Relaxed point defects in HgMg9Al4Se16 (C2)

Each is one defect in a periodic cell, named by the atoms that it adds and removes. Nearby atoms may have rearranged, and its site needn't be the most stable one. Unless it was free, the lattice is the bulk crystal's, which may come from another functional.

One Se vacancy (Al8Hg2Mg18Se31, charge +2), relaxed in r2SCAN:
59
Lattice="-8.1407 0 -8.3565 -8.5398 0 8.3531 -4.1701 11.2638 -0.0009" pbc="T T T"
Mg -10.278 5.539 -6.229
Se -12.33 7.073 -6.246
Se -8.148 1.338 -6.138
Al -10.263 0.441 -5.713
Se -10.262 3.975 -4.159
Se -6.174 4.066 -4.224
Mg -8.222 8.615 -4.245
Mg -12.325 8.685 -4.183
Se -14.509 10.024 -4.188
Mg -12.533 2.59 -4.138
Al -8.164 2.717 -4.138
Se -10.254 10.125 -4.133
Se -8.239 1.329 -2.217
Se -8.244 6.938 -2.224
Se -12.476 7.082 -2.154
Al -6.192 0.015 -2.088
Mg -6.149 5.503 -2.065
Mg -14.546 5.602 -2.087
Mg -10.42 5.592 -2.142
Se -16.616 7.055 -2.102
Se -12.513 1.281 -1.958
Se -4.073 1.213 -1.912
Hg -8.943 8.322 -0.152
Se -10.529 4.067 -0.056
Mg -3.676 8.215 -0.089
Se -14.504 10.235 -0.056
Mg -8.369 2.606 0.006
Al -4.135 2.649 -0.015
Mg -16.663 2.679 -0.039
Al -12.517 2.653 0.001
Se -14.487 4.096 0.041
Se -2.189 4.088 -0.039
Mg -12.594 8.576 -0.023
Hg -16.693 8.835 0.01
Se -18.96 10.244 0.045
Se -6.136 4.027 0.056
Se -10.597 10.232 0.052
Se -12.538 1.282 1.947
Se -4.214 1.238 1.967
Al -10.472 0 2.081
Mg -10.498 5.537 2.093
Mg -6.295 5.638 2.072
Mg -14.621 5.698 2.084
Se -16.783 7.021 2.076
Se -8.419 7.023 2.105
Se -12.503 7.094 2.09
Se -8.414 1.304 2.2
Se -6.49 4.084 4.14
Mg -12.606 8.724 4.106
Se -14.73 10.109 4.135
Mg -12.589 2.493 4.195
Al -8.46 2.635 4.175
Se -10.458 4.007 4.189
Mg -8.509 8.601 4.188
Se -10.498 10.141 4.214
Se -12.668 7.026 6.117
Se -8.517 1.308 6.164
Mg -10.542 5.607 6.19
Al -6.452 0.025 6.265

One Se vacancy (Al8Hg2Mg18Se31, charge -2), relaxed in r2SCAN:
59
Lattice="-8.1407 0 -8.3565 -8.5398 0 8.3531 -4.1701 11.2638 -0.0009" pbc="T T T"
Al -14.031 10.976 -6.427
Mg -10.382 5.587 -6.272
Se -12.425 7.102 -6.241
Se -8.051 1.458 -6.078
Mg -12.37 2.361 -4.288
Al -8.198 2.776 -4.155
Se -10.331 4.01 -4.173
Se -6.152 4.142 -4.163
Mg -12.478 8.668 -4.16
Se -10.324 10.05 -4.162
Se -14.548 10.127 -4.177
Mg -8.319 8.472 -4.148
Se -8.221 1.361 -2.225
Se -8.357 6.832 -2.208
Se -16.627 7.025 -2.159
Mg -14.583 5.54 -2.121
Mg -10.476 5.584 -2.121
Se -12.556 7.047 -2.105
Al -10.388 11.185 -2.079
Se -4.124 1.235 -1.993
Se -12.55 1.258 -1.95
Mg -6.202 5.621 -2.017
Hg -7.432 9.125 -0.352
Se -2.213 4.088 -0.065
Se -10.403 10.068 -0.054
Al -12.531 2.623 0.01
Mg -8.317 2.574 0.011
Al -4.137 2.56 0.001
Se -10.543 4.021 -0.025
Mg -12.426 8.593 0.006
Hg -16.793 8.828 -0.05
Se -14.487 10.137 0.005
Se -19.047 10.17 0.02
Mg -16.692 2.648 0.057
Se -6.118 4.007 0.085
Se -14.487 4.088 0.05
Mg -4.72 8.969 0.202
Se -3.939 1.122 1.857
Se -12.553 1.263 1.974
Se -16.821 6.999 2.043
Se -8.434 7.03 2.016
Mg -10.451 5.586 2.102
Mg -6.365 5.643 2.132
Mg -14.654 5.694 2.115
Al -14.667 11.213 2.1
Se -8.468 1.305 2.247
Se -12.523 7.077 2.151
Se -6.417 3.953 4.14
Mg -8.418 8.573 4.072
Se -14.796 10.015 4.126
Mg -12.617 2.571 4.184
Al -8.482 2.665 4.21
Mg -12.638 8.65 4.24
Se -10.517 10.079 4.24
Se -10.471 4.083 4.253
Se -8.521 1.324 6.191
Mg -10.676 5.763 6.292
Al -10.648 11.233 6.291
Se -12.765 7.213 6.395

One Se vacancy (Al8Hg2Mg18Se31, charge -1, atomic moments summing to 0.4 μB), loosely relaxed in r2SCAN:
59
Lattice="-8.1407 0 -8.3565 -8.5398 0 8.3531 -4.1701 11.2638 -0.0009" pbc="T T T"
Se -12.385 7.096 -6.259
Se -8.34 1.271 -6.179
Mg -10.339 5.575 -6.238
Se -6.244 3.996 -4.261
Al -8.264 2.6 -4.197
Mg -12.434 8.726 -4.197
Se -14.594 10.09 -4.198
Se -10.279 10.103 -4.17
Mg -12.438 2.584 -4.136
Se -10.259 4.038 -4.116
Mg -8.271 8.526 -4.089
Se -8.209 1.267 -2.211
Mg -6.29 5.539 -2.156
Se -12.503 7.082 -2.156
Mg -14.552 5.592 -2.08
Mg -10.347 5.708 -2.092
Se -16.621 7.031 -2.057
Se -8.251 7.058 -2.005
Al -10.322 11.17 -2.049
Se -12.558 1.242 -1.941
Se -4.096 1.273 -1.933
Se -10.542 4.042 -0.058
Mg -4.409 8.471 -0.123
Mg -16.717 2.621 0.017
Al -12.524 2.629 0.005
Mg -8.345 2.58 -0.017
Al -4.215 2.659 0.013
Se -14.512 4.055 0.044
Se -6.187 4.079 0.027
Se -2.223 4.087 -0.028
Mg -12.345 8.606 -0.022
Se -10.228 9.995 -0.05
Se -19.089 10.109 -0.007
Se -14.456 10.123 0.005
Hg -16.757 8.828 0.067
Hg -7.097 9.311 0.057
Se -12.534 1.256 1.959
Se -4.323 1.359 1.996
Se -8.44 7.09 2.029
Al -6.478 11.206 2.049
Mg -10.435 5.592 2.072
Mg -14.655 5.664 2.092
Mg -6.384 5.689 2.097
Se -16.801 7.013 2.137
Se -12.528 7.049 2.074
Al -14.63 11.231 2.092
Se -8.422 1.303 2.216
Mg -12.624 8.644 4.122
Se -14.748 10.052 4.129
Mg -12.607 2.537 4.187
Al -8.465 2.659 4.18
Se -10.46 4.052 4.204
Se -6.474 4.061 4.157
Mg -8.462 8.51 4.157
Se -10.511 10.057 4.237
Se -12.733 6.991 6.127
Se -8.527 1.313 6.158
Mg -10.59 5.653 6.255
Al -10.666 11.224 6.271

One Mg vacancy (Al8Hg2Mg17Se32, charge -2), relaxed in r2SCAN:
59
Lattice="-8.1407 0 -8.3565 -8.5398 0 8.3531 -4.1701 11.2638 -0.0009" pbc="T T T"
Al -10.266 0.001 -6.257
Mg -10.28 5.549 -6.281
Se -12.32 7.076 -6.23
Se -8.243 1.331 -6.131
Mg -12.411 2.581 -4.181
Al -8.204 2.725 -4.167
Se -6.229 4.003 -4.231
Mg -8.231 8.588 -4.185
Mg -12.393 8.679 -4.16
Se -14.542 10.046 -4.236
Se -10.269 4.072 -4.138
Se -10.287 10.068 -4.112
Se -8.292 1.325 -2.224
Mg -6.185 5.47 -2.157
Al -6.159 0.092 -2.106
Mg -14.545 5.542 -2.077
Mg -10.365 5.678 -2.097
Se -16.601 7.011 -2.089
Se -8.219 7.014 -2.112
Se -12.505 7.064 -2.117
Se -12.497 1.277 -1.99
Se -4.19 1.405 -2.038
Se -10.522 4.068 -0.082
Mg -16.682 2.6 -0.005
Al -12.49 2.572 0.04
Mg -8.339 2.611 -0.005
Al -4.189 2.578 -0.046
Se -14.485 4.042 0.034
Se -2.195 4.049 -0.039
Mg -4.168 8.543 -0.023
Mg -12.51 8.551 0.022
Hg -16.661 8.816 0.006
Hg -8.357 8.808 -0.033
Se -18.9 10.188 -0.003
Se -14.45 10.194 0.018
Se -10.564 10.193 -0.023
Se -6.122 10.183 -0.006
Se -6.156 4.073 0.069
Se -4.189 1.281 1.98
Se -12.492 1.408 2.037
Al -10.519 0.094 2.102
Mg -10.487 5.462 2.144
Mg -14.653 5.586 2.148
Mg -6.31 5.677 2.089
Se -16.765 7.016 2.088
Se -12.522 7.02 2.111
Se -8.457 7.011 2.077
Se -8.386 1.326 2.212
Se -6.412 4.074 4.13
Se -14.716 10.066 4.102
Al -8.473 2.723 4.158
Se -10.447 4.003 4.222
Mg -8.449 8.534 4.172
Mg -12.628 8.634 4.153
Se -10.496 10.04 4.226
Se -8.441 1.334 6.121
Mg -10.576 5.586 6.197
Se -12.695 7.037 6.223
Al -10.591 11.263 6.245

One Mg vacancy (Al8Hg2Mg17Se32, charge -1, atomic moments summing to 0.6 μB), relaxed in r2SCAN:
59
Lattice="-8.1407 0 -8.3565 -8.5398 0 8.3531 -4.1701 11.2638 -0.0009" pbc="T T T"
Al -10.28 0.024 -6.262
Mg -10.287 5.567 -6.286
Se -12.323 7.103 -6.255
Se -8.248 1.334 -6.134
Se -14.54 10.051 -4.255
Mg -12.412 2.599 -4.177
Al -8.206 2.721 -4.167
Se -6.198 3.969 -4.197
Mg -8.229 8.573 -4.185
Mg -12.394 8.681 -4.172
Se -10.26 4.078 -4.144
Se -10.276 10.076 -4.13
Se -8.289 1.315 -2.223
Al -6.195 0.054 -2.111
Mg -6.179 5.49 -2.15
Mg -14.544 5.552 -2.076
Mg -10.379 5.673 -2.096
Se -16.616 7 -2.101
Se -8.227 7.004 -2.112
Se -12.506 7.074 -2.123
Se -12.474 1.272 -1.996
Se -4.192 1.393 -2.026
Se -10.521 4.062 -0.071
Mg -16.68 2.605 -0.006
Al -12.49 2.595 0.003
Mg -8.34 2.604 -0.005
Al -4.188 2.608 -0.004
Se -14.481 4.042 0.038
Se -2.198 4.05 -0.041
Mg -12.517 8.548 0.023
Mg -4.168 8.595 -0.034
Hg -16.665 8.764 0.001
Hg -8.359 8.755 -0.019
Se -18.868 10.226 0.024
Se -14.466 10.187 0.009
Se -10.551 10.184 -0.021
Se -6.171 10.23 -0.04
Se -6.158 4.069 0.058
Se -4.214 1.283 1.989
Se -12.471 1.4 2.029
Al -10.482 0.049 2.105
Mg -10.492 5.475 2.143
Mg -6.296 5.679 2.087
Se -16.746 6.997 2.099
Se -12.522 7.029 2.119
Se -8.45 7.003 2.086
Se -8.389 1.317 2.21
Mg -14.628 5.568 2.168
Se -6.422 4.078 4.13
Se -14.724 10.072 4.122
Al -8.472 2.717 4.16
Se -10.473 3.974 4.201
Mg -8.45 8.543 4.174
Mg -12.626 8.637 4.163
Se -10.497 10.047 4.236
Se -8.435 1.334 6.125
Mg -10.595 5.577 6.183
Se -12.692 7.057 6.235
Al -6.408 0.012 6.251

One Hg vacancy (Al8HgMg18Se32, charge -2), relaxed in r2SCAN:
59
Lattice="-8.1407 0 -8.3565 -8.5398 0 8.3531 -4.1701 11.2638 -0.0009" pbc="T T T"
Mg -10.216 5.595 -6.269
Se -12.324 7.048 -6.254
Al -14.428 11.228 -6.265
Se -8.223 1.313 -6.128
Mg -8.222 8.508 -4.313
Mg -12.432 2.577 -4.171
Al -8.241 2.68 -4.183
Se -6.237 4.067 -4.236
Mg -12.413 8.64 -4.185
Se -14.542 10.042 -4.239
Se -10.256 4.058 -4.137
Se -10.282 10.04 -4.136
Se -8.262 1.301 -2.248
Mg -14.605 5.605 -2.085
Mg -6.197 5.552 -2.088
Mg -10.383 5.668 -2.09
Se -8.249 7.019 -2.133
Se -12.499 7.059 -2.112
Al -10.394 11.222 -2.108
Se -12.53 1.289 -1.986
Se -4.174 1.289 -1.976
Se -16.577 7.086 -1.958
Se -10.525 4.042 -0.055
Mg -8.385 2.506 0.005
Mg -16.649 2.556 -0.015
Al -12.523 2.606 -0.004
Al -4.165 2.64 -0.002
Se -6.181 4.029 0.041
Se -2.182 4.04 -0.047
Se -14.487 4.051 0.048
Mg -12.631 8.626 0.007
Mg -4.054 8.624 -0.009
Hg -8.341 8.791 -0.01
Se -18.818 10.18 0.02
Se -14.536 10.199 -0.029
Se -10.566 10.162 -0.002
Se -6.117 10.159 -0.011
Se -12.5 1.296 1.981
Se -4.177 1.285 1.966
Se -16.785 7.074 1.953
Al -14.616 11.18 2.031
Mg -10.497 5.56 2.079
Mg -14.721 5.718 2.069
Mg -6.311 5.673 2.075
Se -8.443 7.026 2.12
Se -12.538 7.056 2.111
Se -8.423 1.333 2.253
Se -6.429 4.09 4.129
Se -14.735 10.064 4.13
Mg -12.596 2.589 4.164
Al -8.444 2.705 4.179
Se -10.452 4.098 4.235
Mg -12.613 8.659 4.179
Se -10.493 10.066 4.221
Mg -8.465 8.512 4.307
Se -8.465 1.339 6.107
Se -12.696 7.047 6.24
Mg -10.501 5.727 6.291
Al -10.616 11.179 6.324

One Hg vacancy (Al8HgMg18Se32, charge -1, atomic moments summing to 0.6 μB), relaxed in r2SCAN:
59
Lattice="-8.1407 0 -8.3565 -8.5398 0 8.3531 -4.1701 11.2638 -0.0009" pbc="T T T"
Mg -10.204 5.596 -6.267
Al -14.428 11.228 -6.264
Se -12.318 7.04 -6.238
Se -8.218 1.306 -6.146
Mg -8.234 8.508 -4.306
Mg -12.422 2.577 -4.184
Al -8.242 2.661 -4.181
Se -6.245 4.054 -4.23
Mg -12.413 8.646 -4.183
Se -14.539 10.049 -4.236
Se -10.244 4.048 -4.143
Se -10.285 10.046 -4.134
Se -8.27 1.296 -2.225
Mg -14.619 5.605 -2.087
Mg -6.197 5.552 -2.091
Mg -10.378 5.663 -2.099
Se -12.504 7.046 -2.126
Se -8.248 7.024 -2.132
Al -10.396 11.223 -2.105
Se -12.521 1.295 -1.98
Se -4.17 1.275 -1.968
Se -16.583 7.107 -1.95
Se -10.522 4.051 -0.055
Mg -16.675 2.6 -0.011
Al -12.523 2.634 -0.004
Mg -8.355 2.564 0.001
Al -4.163 2.637 -0.002
Se -6.164 4.045 0.044
Se -14.494 4.057 0.047
Se -2.192 4.054 -0.048
Mg -12.604 8.547 0.004
Mg -4.083 8.545 -0.007
Hg -8.342 8.777 -0.012
Se -18.841 10.199 0.017
Se -14.518 10.206 -0.028
Se -10.587 10.159 0.007
Se -6.097 10.158 -0.018
Se -16.781 7.095 1.943
Se -12.505 1.299 1.974
Se -4.179 1.273 1.96
Mg -10.495 5.559 2.083
Mg -14.734 5.707 2.079
Mg -6.312 5.672 2.085
Se -12.547 7.044 2.124
Se -8.443 7.031 2.117
Al -14.62 11.231 2.076
Se -8.409 1.324 2.233
Se -6.434 4.076 4.134
Se -14.739 10.064 4.125
Mg -12.606 2.583 4.177
Al -8.444 2.696 4.176
Se -10.45 4.08 4.231
Mg -12.614 8.659 4.176
Se -10.49 10.063 4.227
Mg -8.452 8.511 4.298
Se -8.48 1.331 6.122
Se -12.686 7.041 6.225
Mg -10.491 5.719 6.28
Al -10.612 11.237 6.274

One Al vacancy (Al7Hg2Mg18Se32, charge -3), relaxed in r2SCAN:
59
Lattice="-8.1407 0 -8.3565 -8.5398 0 8.3531 -4.1701 11.2638 -0.0009" pbc="T T T"
Al -10.171 0.073 -6.339
Se -8.246 1.321 -6.177
Mg -10.301 5.495 -6.16
Se -12.301 7.109 -6.228
Se -14.564 10.078 -4.306
Mg -12.323 2.626 -4.222
Se -6.142 4.072 -4.242
Mg -8.258 8.519 -4.157
Mg -12.415 8.75 -4.181
Se -10.319 4.065 -4.138
Se -10.255 10.056 -4.044
Se -8.218 1.327 -2.191
Mg -6.164 5.469 -2.195
Mg -10.447 5.607 -2.211
Mg -14.529 5.546 -2.088
Se -8.256 6.928 -2.121
Se -16.594 7.008 -2.123
Se -12.532 7.107 -2.129
Al -6.302 0.069 -2.019
Se -12.514 1.303 -1.985
Se -4.128 1.278 -1.941
Mg -8.304 2.534 -0.079
Se -10.535 4.061 -0.06
Se -2.195 4.095 -0.052
Hg -8.337 8.702 -0.077
Al -12.513 2.647 -0.004
Al -4.166 2.65 0
Se -14.497 4.062 0.035
Mg -12.503 8.59 -0.02
Mg -4.169 8.585 0.016
Hg -16.679 8.753 0.039
Se -6.162 10.119 -0.05
Se -18.872 10.194 0.017
Se -14.483 10.193 -0.028
Mg -16.722 2.528 0.065
Se -6.134 4.092 0.059
Se -10.509 10.124 0.052
Se -4.205 1.275 1.937
Se -12.506 1.304 1.976
Al -10.461 0.006 2.079
Mg -10.499 5.524 2.075
Mg -6.256 5.672 2.096
Se -16.758 6.985 2.097
Se -8.427 6.96 2.108
Se -12.502 7.089 2.091
Se -8.421 1.335 2.214
Mg -14.596 5.607 2.181
Se -6.432 4.05 4.129
Mg -8.422 8.557 4.144
Se -14.733 10.039 4.092
Mg -12.686 2.624 4.213
Al -8.434 2.681 4.172
Se -10.438 4.049 4.226
Mg -12.606 8.645 4.173
Se -10.488 10.054 4.248
Se -8.462 1.332 6.125
Se -12.698 7.091 6.249
Al -6.417 0.009 6.271
Mg -10.598 5.664 6.263

One interstitial Se atom (Al8Hg2Mg18Se33, charge -2), relaxed in r2SCAN:
61
Lattice="-8.1407 0 -8.3565 -8.5398 0 8.3531 -4.1701 11.2638 -0.0009" pbc="T T T"
Mg -10.27 5.533 -6.28
Se -8.412 1.256 -6.187
Se -12.319 7.049 -6.156
Se -6.624 3.841 -4.27
Se -14.594 10.046 -4.26
Mg -12.433 2.501 -4.175
Al -8.498 2.523 -4.17
Mg -8.233 8.578 -4.208
Mg -12.419 8.694 -4.191
Se -10.288 10.097 -4.215
Se -10.396 4.034 -4.126
Mg -5.972 5.605 -2.301
Al -6.187 0.079 -2.204
Se -8.358 1.204 -2.178
Se -8.206 6.936 -2.194
Se -12.523 7.064 -2.21
Se -4.152 1.4 -2.072
Mg -14.55 5.514 -2.065
Mg -10.392 5.656 -2.07
Se -16.648 6.932 -2.085
Al -18.651 11.143 -1.975
Se -12.475 1.278 -1.939
Mg -12.541 8.811 -0.302
Se -6.159 4.103 -0.051
Se -2.211 4.076 -0.094
Hg -8.368 8.604 -0.073
Se -10.46 10.222 -0.141
Se -14.585 10.284 -0.057
Mg -16.68 2.618 -0.013
Al -12.477 2.637 0.036
Mg -8.339 2.602 0
Al -4.197 2.661 -0.044
Se -10.52 4.096 0.012
Hg -16.655 8.641 0.044
Se -6.245 10.188 -0.029
Se -14.462 4.063 0.109
Se -18.742 10.279 0.221
Mg -4.14 8.822 0.317
Se -12.481 7.398 1.701
Se -4.316 1.291 1.927
Mg -6.306 5.643 2.049
Al -6.462 11.229 2.046
Se -8.263 1.166 2.145
Se -12.423 1.391 2.065
Se -16.696 6.929 2.137
Se -8.481 6.947 2.104
Al -14.579 11.255 2.109
Mg -10.684 5.58 2.282
Mg -14.408 5.692 2.252
Se -6.313 4.038 4.12
Se -14.675 10.004 4.106
Al -8.177 2.47 4.161
Mg -12.57 2.919 4.165
Se -12.593 5.495 4.192
Mg -12.598 8.433 4.187
Mg -8.449 8.475 4.193
Se -10.011 3.85 4.253
Se -10.484 9.962 4.335
Mg -10.788 5.696 6.115
Se -8.329 1.215 6.19
Se -12.703 7.413 6.665

One interstitial Se atom (Al8Hg2Mg18Se33, charge -1, atomic moments summing to 0.6 μB), loosely relaxed in r2SCAN:
61
Lattice="-8.1407 0 -8.3565 -8.5398 0 8.3531 -4.1701 11.2638 -0.0009" pbc="T T T"
Mg -10.31 5.502 -6.273
Se -8.352 1.27 -6.163
Se -12.35 7.02 -6.147
Se -14.581 10.063 -4.261
Mg -12.417 2.457 -4.16
Se -6.558 3.865 -4.222
Mg -8.257 8.596 -4.202
Mg -12.423 8.692 -4.202
Se -10.304 10.106 -4.19
Al -8.452 2.515 -4.131
Se -10.367 4 -4.121
Mg -6.049 5.594 -2.268
Al -6.172 0.084 -2.179
Se -12.504 7.043 -2.212
Se -8.224 6.96 -2.189
Se -8.35 1.195 -2.146
Se -4.152 1.429 -2.08
Mg -14.542 5.508 -2.078
Mg -10.377 5.636 -2.099
Se -16.621 6.947 -2.114
Al -18.649 11.153 -1.952
Se -12.437 1.233 -1.907
Mg -12.451 8.814 -0.385
Se -2.204 4.085 -0.107
Hg -8.305 8.65 -0.092
Se -10.422 10.237 -0.096
Mg -16.692 2.623 0.007
Al -12.48 2.633 0.035
Mg -8.331 2.597 0.025
Al -4.187 2.669 -0.042
Se -10.523 4.092 -0.005
Se -6.165 4.095 -0.029
Hg -16.7 8.611 0.019
Se -14.548 10.17 0.033
Se -6.181 10.198 -0.043
Se -14.466 4.06 0.092
Se -18.772 10.223 0.215
Mg -4.146 8.723 0.283
Se -12.644 7.496 1.78
Se -4.274 1.285 1.918
Se -12.442 1.365 2.044
Al -6.408 11.24 2.043
Mg -6.334 5.619 2.074
Se -8.476 6.988 2.088
Se -8.291 1.174 2.179
Mg -10.601 5.581 2.183
Mg -14.566 5.661 2.193
Se -16.773 6.942 2.15
Al -14.588 11.256 2.154
Se -12.558 5.629 3.889
Mg -12.557 2.911 4.111
Se -6.317 4.003 4.138
Al -8.201 2.466 4.205
Se -10.052 3.865 4.249
Mg -8.445 8.511 4.179
Se -14.731 10.073 4.188
Mg -12.643 8.57 4.269
Se -10.487 9.99 4.349
Mg -10.72 5.681 6.083
Se -8.338 1.216 6.222
Se -12.701 7.29 6.608

One interstitial Mg atom (Al8Hg2Mg19Se32, charge +2), loosely relaxed in r2SCAN:
61
Lattice="-8.1407 0 -8.3565 -8.5398 0 8.3531 -4.1701 11.2638 -0.0009" pbc="T T T"
Mg -10.316 5.581 -6.268
Se -8.272 1.452 -6.185
Se -12.352 7.085 -6.228
Mg -12.406 2.57 -4.179
Se -6.222 4.113 -4.225
Mg -8.155 8.525 -4.159
Mg -12.519 8.629 -4.173
Se -14.527 10.17 -4.213
Al -8.229 2.776 -4.136
Se -10.254 4.09 -4.133
Se -10.298 10.003 -4.082
Se -8.273 1.344 -2.251
Se -16.587 7.056 -2.155
Al -6.209 0.1 -2.064
Mg -14.534 5.59 -2.127
Mg -6.204 5.589 -2.068
Mg -10.394 5.709 -2.093
Se -8.258 7.045 -2.079
Se -12.509 7.107 -2.107
Se -4.125 1.311 -1.985
Se -12.49 1.306 -1.934
Mg -16.722 2.748 -0.098
Al -12.522 2.752 -0.056
Se -2.23 4.127 -0.063
Se -18.841 10.023 -0.098
Mg -8.354 2.628 -0.009
Al -4.186 2.669 -0.008
Se -14.507 4.124 0.038
Se -10.529 4.112 -0.044
Se -6.17 4.072 0.038
Mg -4.264 8.509 -0.009
Hg -16.451 8.64 -0.014
Mg -12.498 8.62 -0.003
Hg -8.333 8.83 -0.004
Se -10.54 10.245 -0.007
Se -6.107 10.242 -0.048
Se -14.457 10.281 -0.028
Se -4.191 1.314 1.952
Se -12.477 1.422 1.998
Mg -14.649 0.028 2.084
Mg -10.476 5.645 2.081
Mg -14.611 5.727 2.09
Mg -6.327 5.67 2.087
Se -16.78 7.028 2.108
Se -12.521 7.145 2.121
Se -8.414 7.091 2.095
Al -6.352 11.242 2.062
Al -14.567 11.258 2.116
Se -8.41 1.356 2.212
Se -6.415 4.065 4.128
Al -8.426 2.706 4.176
Se -10.4 4.137 4.215
Mg -12.608 8.741 4.176
Mg -8.445 8.656 4.156
Se -14.756 10.144 4.16
Se -10.492 10.158 4.212
Mg -12.558 2.727 4.262
Se -8.488 1.345 6.142
Al -6.427 0.08 6.23
Se -12.724 7.107 6.194
Mg -10.598 5.738 6.256

One interstitial Hg atom (Al8Hg3Mg18Se32, charge +2), loosely relaxed in r2SCAN:
61
Lattice="-8.1407 0 -8.3565 -8.5398 0 8.3531 -4.1701 11.2638 -0.0009" pbc="T T T"
Mg -10.315 5.556 -6.294
Se -12.352 7.063 -6.251
Hg -10.332 11.147 -6.315
Se -8.335 1.483 -6.208
Mg -12.399 2.56 -4.201
Se -6.222 4.096 -4.245
Mg -8.136 8.503 -4.196
Mg -12.547 8.599 -4.196
Se -14.535 10.16 -4.235
Al -8.232 2.77 -4.147
Se -10.256 4.089 -4.142
Se -10.309 9.924 -4.012
Se -8.281 1.33 -2.268
Mg -14.529 5.558 -2.154
Se -16.583 7.019 -2.2
Al -6.212 0.103 -2.056
Mg -6.203 5.571 -2.093
Mg -10.393 5.709 -2.108
Se -8.25 7.036 -2.105
Se -12.518 7.09 -2.122
Se -12.481 1.289 -1.961
Se -4.12 1.293 -2.008
Se -18.811 9.914 -0.228
Mg -16.705 2.74 -0.126
Al -12.512 2.733 -0.077
Se -10.521 4.1 -0.07
Se -2.229 4.113 -0.094
Se -6.1 10.241 -0.065
Se -14.444 10.267 -0.061
Mg -8.351 2.618 -0.028
Al -4.182 2.656 -0.033
Se -14.497 4.106 0.016
Se -6.165 4.058 0.012
Mg -4.286 8.481 -0.03
Hg -16.386 8.577 -0.049
Mg -12.493 8.6 -0.018
Hg -8.318 8.816 -0.03
Se -10.533 10.223 -0.012
Se -4.213 1.305 1.928
Se -12.438 1.422 1.968
Al -6.371 11.241 2.043
Mg -10.472 5.622 2.06
Mg -6.327 5.646 2.064
Mg -14.603 5.703 2.07
Se -16.775 7 2.08
Se -12.514 7.124 2.103
Se -8.409 7.071 2.065
Al -14.57 11.242 2.086
Se -8.408 1.334 2.185
Al -8.43 2.688 4.146
Se -6.416 4.041 4.101
Mg -8.443 8.636 4.124
Se -14.754 10.133 4.136
Mg -12.568 2.695 4.228
Se -10.407 4.111 4.189
Mg -12.612 8.726 4.151
Se -10.491 10.139 4.167
Se -8.485 1.33 6.118
Al -6.42 0.08 6.173
Mg -10.604 5.716 6.225
Se -12.727 7.09 6.167

One interstitial Hg atom (Al8Hg3Mg18Se32, charge +1, atomic moments summing to 0.7 μB), relaxed in r2SCAN:
61
Lattice="-8.1407 0 -8.3565 -8.5398 0 8.3531 -4.1701 11.2638 -0.0009" pbc="T T T"
Mg -10.301 5.569 -6.293
Se -12.347 7.075 -6.256
Hg -10.352 11.073 -6.265
Se -8.459 1.565 -6.187
Mg -12.391 2.598 -4.204
Se -6.232 4.079 -4.245
Mg -8.123 8.5 -4.185
Mg -12.531 8.608 -4.182
Se -14.548 10.139 -4.24
Al -8.268 2.778 -4.141
Se -10.271 4.142 -4.115
Se -10.297 9.79 -3.789
Se -8.277 1.335 -2.251
Se -16.567 7.003 -2.211
Mg -14.527 5.537 -2.135
Mg -6.191 5.546 -2.101
Mg -10.384 5.766 -2.1
Se -8.211 7.033 -2.081
Se -12.541 7.086 -2.102
Al -6.228 0.054 -1.98
Se -12.482 1.295 -1.998
Se -4.15 1.294 -1.986
Se -18.815 9.855 -0.402
Mg -16.719 2.711 -0.117
Al -12.487 2.72 -0.088
Se -10.513 4.125 -0.096
Se -2.229 4.124 -0.102
Hg -16.445 8.638 -0.08
Se -14.427 10.252 -0.053
Mg -8.359 2.636 -0.034
Al -4.181 2.665 -0.024
Se -14.494 4.075 0.016
Se -6.164 4.063 0.017
Mg -4.27 8.496 -0.05
Mg -12.483 8.597 -0.006
Hg -8.339 8.847 -0.034
Se -6.107 10.244 -0.036
Se -10.546 10.248 0.112
Se -4.251 1.323 1.94
Se -12.347 1.461 1.946
Se -8.418 7.057 2.049
Al -10.369 0.014 2.075
Al -2.218 0.015 2.065
Mg -10.474 5.6 2.059
Mg -14.614 5.68 2.063
Mg -6.32 5.663 2.059
Se -16.761 7.013 2.066
Se -12.52 7.097 2.101
Se -8.361 1.358 2.178
Se -10.478 10.142 4.042
Al -8.43 2.704 4.138
Se -6.416 4.06 4.096
Mg -8.45 8.612 4.113
Mg -12.589 8.718 4.137
Se -14.725 10.125 4.108
Mg -12.578 2.66 4.212
Se -10.418 4.11 4.201
Al -6.403 0.038 6.081
Se -8.457 1.333 6.092
Se -12.735 7.08 6.149
Mg -10.601 5.733 6.222
